Relaxed structures from a DFT study of AlF adsorbed on Al/Ir-terminated IrAl(110)

They can include metastable forms and reference structures, such as a clean host or a free molecule. Learned potentials proposed many of the starting structures, and made any amorphous part.

A slab (Al33FIr32), relaxed in rev-vdW-DF2 with the first 32 atoms held:
66
Lattice="10.4141 0 0 -3.4714 9.8185 0 0 0 22.5" pbc="T T F"
Ir 0.868 1.227 6
Al 3.471 1.227 6
Ir 6.075 1.227 6
Al 8.678 1.227 6
Al 0 3.682 6
Ir 2.603 3.682 6
Al 5.207 3.682 6
Ir 7.81 3.682 6
Ir -0.868 6.136 6
Al 1.736 6.136 6
Ir 4.339 6.136 6
Al 6.943 6.136 6
Al -1.736 8.591 6
Ir 0.868 8.591 6
Al 3.471 8.591 6
Ir 6.075 8.591 6
Al 0 0 8.126
Ir 2.603 0 8.126
Al 5.207 0 8.126
Ir 7.81 0 8.126
Ir -0.868 2.455 8.126
Al 1.736 2.455 8.126
Ir 4.339 2.455 8.126
Al 6.943 2.455 8.126
Al -1.736 4.909 8.126
Ir 0.868 4.909 8.126
Al 3.471 4.909 8.126
Ir 6.075 4.909 8.126
Ir -2.603 7.364 8.126
Al 0 7.364 8.126
Ir 2.603 7.364 8.126
Al 5.207 7.364 8.126
Ir 0.87 1.224 10.197
Ir 6.072 1.231 10.197
Ir 2.608 3.681 10.197
Ir 7.79 3.692 10.211
Ir 4.356 6.121 10.211
Ir -0.883 6.152 10.21
Ir 0.864 8.593 10.197
Ir 6.094 8.582 10.21
Al 3.471 1.227 10.274
Al 8.678 1.228 10.262
Al 0.003 3.68 10.273
Al 5.198 3.669 10.277
Al 1.736 6.137 10.262
Al 6.943 6.137 10.306
Al -1.726 8.604 10.276
Al 3.468 8.594 10.273
Ir 2.608 0.006 12.284
Ir 7.808 0.028 12.269
Ir 4.334 2.447 12.284
Ir 9.549 2.427 12.269
Ir 0.895 4.916 12.27
Ir 2.576 7.357 12.269
Al -1.671 4.864 12.427
Ir 6.08 4.916 12.37
Al 5.143 7.41 12.427
Ir 7.807 7.359 12.367
Al 1.728 2.46 12.526
Al 1.743 9.813 12.525
Al 6.941 2.468 12.552
Al 3.485 4.912 12.55
Al -0.013 7.361 12.553
Al 6.945 9.805 12.551
Al 6.945 6.141 14.303
F 6.95 6.147 15.959

A slab (Al33FIr32), relaxed in rev-vdW-DF2 with the first 32 atoms held:
66
Lattice="10.4141 0 0 -3.4714 9.8185 0 0 0 22.5" pbc="T T F"
Ir 0.868 1.227 6
Al 3.471 1.227 6
Ir 6.075 1.227 6
Al 8.678 1.227 6
Al 0 3.682 6
Ir 2.603 3.682 6
Al 5.207 3.682 6
Ir 7.81 3.682 6
Ir -0.868 6.136 6
Al 1.736 6.136 6
Ir 4.339 6.136 6
Al 6.943 6.136 6
Al -1.736 8.591 6
Ir 0.868 8.591 6
Al 3.471 8.591 6
Ir 6.075 8.591 6
Al 0 0 8.126
Ir 2.603 0 8.126
Al 5.207 0 8.126
Ir 7.81 0 8.126
Ir -0.868 2.455 8.126
Al 1.736 2.455 8.126
Ir 4.339 2.455 8.126
Al 6.943 2.455 8.126
Al -1.736 4.909 8.126
Ir 0.868 4.909 8.126
Al 3.471 4.909 8.126
Ir 6.075 4.909 8.126
Ir -2.603 7.364 8.126
Al 0 7.364 8.126
Ir 2.603 7.364 8.126
Al 5.207 7.364 8.126
Ir 0.883 1.212 10.211
Ir 6.06 1.242 10.211
Ir 2.623 3.672 10.211
Ir 7.807 3.683 10.197
Ir -0.87 6.14 10.197
Ir 4.342 6.133 10.197
Ir 0.848 8.601 10.211
Ir 6.079 8.59 10.197
Al 3.472 1.227 10.305
Al 8.679 1.227 10.263
Al -0.003 3.684 10.274
Al 5.217 3.695 10.277
Al 1.736 6.136 10.263
Al 6.943 6.136 10.274
Al -1.745 8.577 10.277
Al 3.475 8.589 10.275
Ir 7.839 0.007 12.271
Ir 9.519 2.447 12.27
Ir 0.866 4.938 12.27
Ir 6.08 4.916 12.285
Ir 2.606 7.335 12.271
Ir 7.806 7.356 12.285
Ir 2.608 0.006 12.367
Ir 4.335 2.448 12.367
Al 1.671 2.5 12.426
Al 1.801 9.772 12.427
Al -1.726 4.903 12.526
Al 5.199 7.37 12.526
Al 0.015 0.001 12.552
Al 6.929 2.453 12.552
Al 3.475 4.895 12.552
Al -0.002 7.377 12.552
Al 3.47 1.228 14.302
F 3.467 1.228 15.958
